Relaxed surfaces of NTi2Al (P63/mmc)

Miller indices refer to the conventional cell with roughly a = 3.0 Å, c = 13.6 Å. A slab's termination, or an adsorbate's site, needn't be the most stable one. Unless it was free, the lattice is the bulk crystal's, which may come from another functional.

A (10-11) slab (20 Al, 20 N and 40 Ti atoms), relaxed in r2SCAN:
80
Lattice="5.9524 0 0 1.4881 13.862 0 0 0 27.3626" pbc="T T F"
N 5.953 0.212 7.534
Al 2.989 10.238 7.762
Al 5.94 10.239 7.763
Ti 1.488 7.919 8.118
Ti 4.464 7.925 8.128
Ti 1.452 0.996 8.438
Ti 4.5 0.995 8.435
N 2.977 6.603 8.528
N 5.952 6.602 8.524
Ti 1.488 12.484 8.694
Ti 4.465 12.419 8.843
Ti 1.488 5.402 9.254
Ti 4.465 5.405 9.254
Al 2.978 3.042 9.729
Al 5.951 3.024 9.731
N 2.971 13.387 9.852
N 5.958 13.385 9.852
Al 1.489 9.886 10.141
Al 4.464 9.875 10.164
Ti 2.974 7.525 10.511
Ti 5.955 7.526 10.51
Ti 2.977 0.497 10.932
Ti 5.951 0.483 10.954
N 1.487 6.192 11.146
N 4.465 6.195 11.146
Ti 2.975 11.93 11.338
Ti 5.954 11.928 11.34
Ti 2.976 4.908 11.791
Ti 5.952 4.907 11.792
Al 1.492 2.543 12.194
Al 4.461 2.542 12.2
N 1.488 12.9 12.42
N 4.464 12.907 12.413
Al 2.974 9.403 12.626
Al 5.955 9.401 12.622
Ti 1.489 7.039 13.037
Ti 4.463 7.038 13.037
Ti 1.491 0.023 13.484
Ti 4.461 0.025 13.488
N 2.977 5.731 13.683
N 5.952 5.735 13.679
Ti 1.485 11.443 13.879
Ti 4.467 11.441 13.875
Ti 1.487 4.427 14.325
Ti 4.465 4.428 14.326
Al 2.973 2.065 14.741
Al 5.955 2.063 14.737
N 2.976 12.428 14.942
N 5.953 12.42 14.95
Al 1.484 8.923 15.169
Al 4.468 8.924 15.162
Ti 2.977 6.559 15.57
Ti 5.952 6.557 15.571
Ti 1.489 13.398 16.024
Ti 4.463 13.4 16.022
N 1.489 5.274 16.217
N 4.463 5.271 16.217
Ti 2.977 10.983 16.409
Ti 5.951 10.969 16.43
Ti 2.974 3.94 16.853
Ti 5.955 3.941 16.851
Al 1.488 1.58 17.221
Al 4.465 1.591 17.198
N 1.494 11.941 17.511
N 4.459 11.943 17.511
Al 2.978 8.442 17.632
Al 5.951 8.424 17.634
Ti 1.488 6.064 18.109
Ti 4.464 6.061 18.108
Ti 5.952 12.909 18.52
Ti 2.976 12.844 18.669
N 2.977 4.864 18.838
N 5.952 4.862 18.834
Ti 1.524 10.47 18.925
Ti 4.429 10.471 18.927
Ti 1.488 3.547 19.245
Ti 4.464 3.541 19.235
Al 2.989 1.227 19.599
Al 5.94 1.227 19.601
N 2.975 11.254 19.829

A (10-11) slab (10 Al, 10 N and 20 Ti atoms), relaxed in r2SCAN with the first 14 atoms held:
40
Lattice="2.9762 0 0 1.4881 13.862 0 0 0 27.1516" pbc="T T F"
Ti 2.976 11.918 11.354
Ti 2.976 4.907 11.776
Al 1.488 2.547 12.204
N 1.488 12.904 12.415
Al 2.976 9.398 12.626
Ti 1.488 7.038 13.054
Ti 1.488 0.027 13.476
N 2.976 5.733 13.681
Ti 1.488 11.439 13.887
Ti 1.488 4.428 14.309
Al 2.976 2.068 14.737
N 2.976 12.424 14.948
Al 1.488 8.919 15.159
Ti 2.976 6.559 15.586
N 2.976 0.15 7.564
Al 2.976 10.222 7.783
Ti 1.488 7.915 8.129
Ti 1.488 0.979 8.377
N 2.976 6.599 8.535
Ti 1.488 12.479 8.729
Ti 1.488 5.399 9.255
Al 2.976 3.042 9.728
N 2.976 13.386 9.849
Al 1.488 9.876 10.163
Ti 2.976 7.527 10.517
Ti 2.976 0.496 10.956
N 1.488 6.199 11.15
Ti 1.488 13.398 16.02
N 1.488 5.265 16.216
Ti 2.976 10.97 16.422
Ti 2.976 3.94 16.851
Al 1.488 1.577 17.221
N 1.488 11.927 17.491
Al 2.976 8.453 17.643
Ti 1.488 6.053 18.116
Ti 2.976 12.887 18.533
N 2.976 4.852 18.845
Ti 1.488 10.495 18.912
Ti 1.488 3.535 19.246
Al 2.976 1.202 19.616

A (0001) slab (2 Al, 2 N and 4 Ti atoms), relaxed in r2SCAN with the first 3 atoms held:
8
Lattice="2.9762 0 0 -1.4881 2.5775 0 0 0 26.081" pbc="T T F"
Al 0 1.718 11.921
Ti 1.488 0.859 14.16
N 0 0 15.326
Ti 0 1.718 7.38
N 0 0 8.51
Ti 1.488 0.859 9.673
Ti 0 1.718 16.506
Al 1.488 0.859 18.73

A (10-12) slab (10 Al, 10 N and 20 Ti atoms), relaxed in r2SCAN:
40
Lattice="2.9762 0 0 0 14.5632 0 0 0 26.7747" pbc="T T F"
Ti 0 10.886 7.528
Al 0 8.166 8.239
Ti 1.488 5.844 8.299
N 0 4.478 8.478
N 1.488 11.807 8.455
Ti 1.488 3.177 8.99
Al 0 0.774 9.066
Ti 1.488 10.061 9.738
Ti 0 12.548 9.675
Ti 0 5.026 10.606
Al 1.488 7.406 10.627
N 1.488 3.623 10.989
N 0 10.907 10.954
Al 1.488 14.386 11.327
Ti 0 2.251 11.404
Ti 0 9.222 12.183
Ti 1.488 11.699 12.157
Ti 1.488 4.132 13
Al 0 6.519 13.009
N 0 2.72 13.387
N 1.488 10.001 13.387
Ti 1.488 1.307 13.775
Al 0 13.484 13.766
Ti 1.488 8.304 14.618
Ti 0 10.781 14.592
Ti 0 3.188 15.371
Al 1.488 5.616 15.448
N 1.488 1.817 15.786
N 0 9.096 15.82
Al 1.488 12.597 16.148
Ti 0 0.414 16.169
Ti 1.488 9.941 17.037
Ti 0 7.454 17.1
Al 0 4.666 17.709
Ti 1.488 2.263 17.785
N 0 0.962 18.297
N 1.488 8.196 18.32
Al 0 11.837 18.535
Ti 1.488 14.159 18.476
Ti 0 9.117 19.247

A (10-13) slab (20 Al, 20 N and 40 Ti atoms), relaxed in r2SCAN:
80
Lattice="2.9762 0 0 0 31.3243 0 0 0 25.9073" pbc="T T F"
N 0 31.166 7.416
Ti 1.488 13.812 8.324
Ti 0 29.498 8.283
Ti 1.488 0.562 8.378
Al 1.488 3.434 8.361
N 1.488 7.22 8.397
Ti 0 8.6 8.439
Al 0 18.999 8.374
N 0 22.82 8.356
Ti 1.488 24.205 8.384
Ti 0 5.845 8.685
Ti 0 16.162 8.652
Ti 1.488 21.451 8.666
Al 0 26.55 8.674
Al 1.488 10.942 8.753
N 1.488 30.076 9.519
N 0 14.367 9.6
Al 0 2.122 10.439
Ti 0 12.531 10.547
Al 1.488 17.751 10.511
Ti 0 23.02 10.538
Ti 1.488 28.168 10.459
Ti 1.488 7.391 10.585
N 0 5.941 10.732
N 1.488 21.571 10.708
Ti 0 30.648 10.844
Ti 1.488 4.517 10.919
Ti 1.488 14.975 10.908
Ti 0 20.143 10.91
Al 1.488 25.388 10.896
Al 0 9.747 10.976
N 0 28.774 11.777
N 1.488 13.115 11.876
Al 1.488 0.832 12.716
Ti 0 26.921 12.724
Ti 0 6.109 12.804
Ti 1.488 11.263 12.811
Al 0 16.496 12.774
Ti 1.488 21.764 12.768
N 1.488 4.65 12.954
N 0 20.312 12.954
Ti 0 3.191 13.103
Ti 1.488 18.86 13.139
Al 0 24.128 13.133
Ti 1.488 29.361 13.097
Al 1.488 8.467 13.192
Ti 0 13.703 13.183
N 1.488 27.508 14.031
N 0 11.85 14.13
Al 0 30.877 14.931
Ti 1.488 4.783 14.989
Al 1.488 15.236 15.011
Ti 0 20.481 14.997
Ti 1.488 25.649 14.999
Ti 0 9.976 15.064
N 0 3.358 15.175
N 1.488 19.053 15.2
Ti 1.488 1.908 15.323
Ti 1.488 12.456 15.449
Ti 0 17.604 15.369
Al 1.488 22.873 15.396
Ti 0 28.093 15.36
Al 0 7.178 15.468
N 0 26.257 16.308
N 1.488 10.548 16.388
Ti 0 3.455 17.223
Al 0 14.074 17.233
Ti 1.488 19.173 17.241
Al 1.488 29.682 17.154
Ti 0 24.462 17.255
Ti 0 0.7 17.468
N 1.488 2.08 17.51
Al 1.488 5.866 17.546
Ti 1.488 8.737 17.529
Ti 1.488 16.419 17.523
Al 0 21.625 17.534
Ti 0 11.126 17.624
N 0 17.804 17.552
Ti 1.488 26.812 17.583
N 0 9.458 18.491

A (20-23) slab (18 Al, 18 N and 36 Ti atoms), relaxed in r2SCAN with the first 31 atoms held:
72
Lattice="2.9762 0 0 1.4881 28.3168 0 0 0 26.0644" pbc="T T F"
Ti 1.488 3.788 11.061
Ti 2.976 13.286 11.078
Al 1.488 22.695 11.069
N 2.976 26.205 11.173
Al 2.976 1.399 11.276
Ti 1.488 10.808 11.268
Ti 2.976 20.306 11.284
N 1.488 18.95 11.792
Al 1.488 8.185 12.309
Ti 2.976 17.594 12.301
Ti 1.488 27.092 12.317
N 2.976 11.695 12.412
Ti 2.976 5.796 12.524
Al 1.488 15.205 12.516
Ti 2.976 24.615 12.507
N 1.488 4.44 13.032
Ti 2.976 3.084 13.54
Al 2.976 21.991 13.549
Ti 1.488 12.582 13.557
Ti 2.976 10.104 13.747
N 1.488 25.502 13.652
Al 1.488 0.695 13.755
Ti 1.488 19.602 13.764
N 2.976 18.246 14.272
Al 2.976 7.481 14.789
Ti 1.488 16.89 14.78
Ti 2.976 26.388 14.797
N 1.488 10.991 14.892
Ti 1.488 5.092 15.004
Al 2.976 14.501 14.995
Ti 1.488 23.911 14.987
Al 1.488 9.497 7.523
Ti 2.976 7.146 7.686
N 1.488 5.797 7.965
Ti 2.976 4.542 8.588
Ti 1.488 13.968 8.641
Ti 2.976 11.558 8.806
Al 2.976 23.224 8.765
Al 1.488 2.144 8.885
Ti 1.488 20.897 8.92
N 1.488 26.878 8.866
N 2.976 19.558 9.217
Ti 2.976 27.741 9.656
Ti 1.488 18.303 9.836
Al 2.976 8.9 9.881
N 1.488 12.416 9.933
Ti 1.488 6.512 10.039
Ti 1.488 25.36 9.975
Al 2.976 15.89 10.086
N 2.976 5.137 10.555
N 2.976 3.754 15.515
Ti 1.488 2.374 16.03
Al 1.488 21.256 15.988
Ti 2.976 11.874 16.051
Al 0 0.002 16.161
Ti 1.488 9.411 16.225
Ti 2.976 18.845 16.241
N 2.976 24.793 16.167
N 1.488 17.573 16.854
Al 1.488 6.802 17.219
Ti 2.976 16.223 17.162
N 2.976 10.285 17.372
Al 1.488 13.851 17.426
Ti 1.488 25.598 17.363
Ti 2.976 4.378 17.474
Ti 2.976 23.214 17.506
N 1.488 3.123 18.089
Ti 2.976 1.775 18.367
N 1.488 23.967 18.39
Ti 1.488 11.075 18.497
Al 2.976 27.763 18.501
Ti 2.976 8.735 18.676

A (20-21) slab (16 Al, 16 N and 32 Ti atoms), relaxed in r2SCAN with the first 26 atoms held:
64
Lattice="2.9762 0 0 1.4881 27.3623 0 0 0 25.7125" pbc="T T F"
Ti 2.976 18.855 10.768
Ti 1.488 11.995 10.982
Al 2.976 23.406 11.199
N 2.976 6.294 11.306
Al 1.488 16.545 11.413
Ti 1.488 0.594 11.63
Ti 1.488 21.096 11.843
N 2.976 13.074 11.947
Ti 1.488 5.053 12.051
Ti 1.488 25.554 12.265
Al 1.488 9.603 12.482
N 2.976 19.854 12.589
Al 2.976 2.742 12.696
Ti 1.488 14.154 12.913
Ti 2.976 7.293 13.126
N 2.976 26.634 13.23
Ti 1.488 18.613 13.334
Ti 2.976 11.752 13.548
Al 1.488 23.163 13.765
N 1.488 6.051 13.872
Al 2.976 16.302 13.979
Ti 2.976 0.351 14.196
Ti 2.976 20.853 14.409
N 1.488 12.831 14.513
Ti 2.976 4.81 14.617
Ti 2.976 25.312 14.831
Al 1.488 10.01 7.541
N 2.976 20.099 7.599
Ti 1.488 14.618 7.828
Ti 2.976 7.723 8.124
Ti 1.488 19.08 8.155
Ti 2.976 12.273 8.427
N 1.488 6.457 8.655
Al 1.488 23.66 8.825
Al 2.976 16.732 8.911
Ti 2.976 0.842 9.112
Ti 2.976 21.256 9.139
N 1.488 13.32 9.378
Ti 2.976 5.325 9.49
Ti 2.976 25.87 9.712
Al 2.976 9.86 9.956
N 1.488 20.091 9.974
Al 1.488 2.989 10.176
Ti 2.976 14.378 10.352
Ti 1.488 7.548 10.558
N 1.488 26.902 10.664
Al 2.976 9.329 14.992
Al 1.488 2.495 15.196
N 1.488 19.636 15.162
Ti 2.976 13.819 15.577
Ti 1.488 7.032 15.682
N 1.488 26.389 15.836
Ti 2.976 18.441 15.897
Ti 1.488 11.508 16.135
Al 2.976 22.897 16.265
Al 1.488 16.11 16.357
N 2.976 5.904 16.514
Ti 1.488 0.031 16.861
N 2.976 12.402 16.875
Ti 1.488 20.625 16.931
Ti 1.488 4.635 17.042
Ti 1.488 25.071 17.443
Al 2.976 2.368 17.594
N 2.976 25.978 18.169
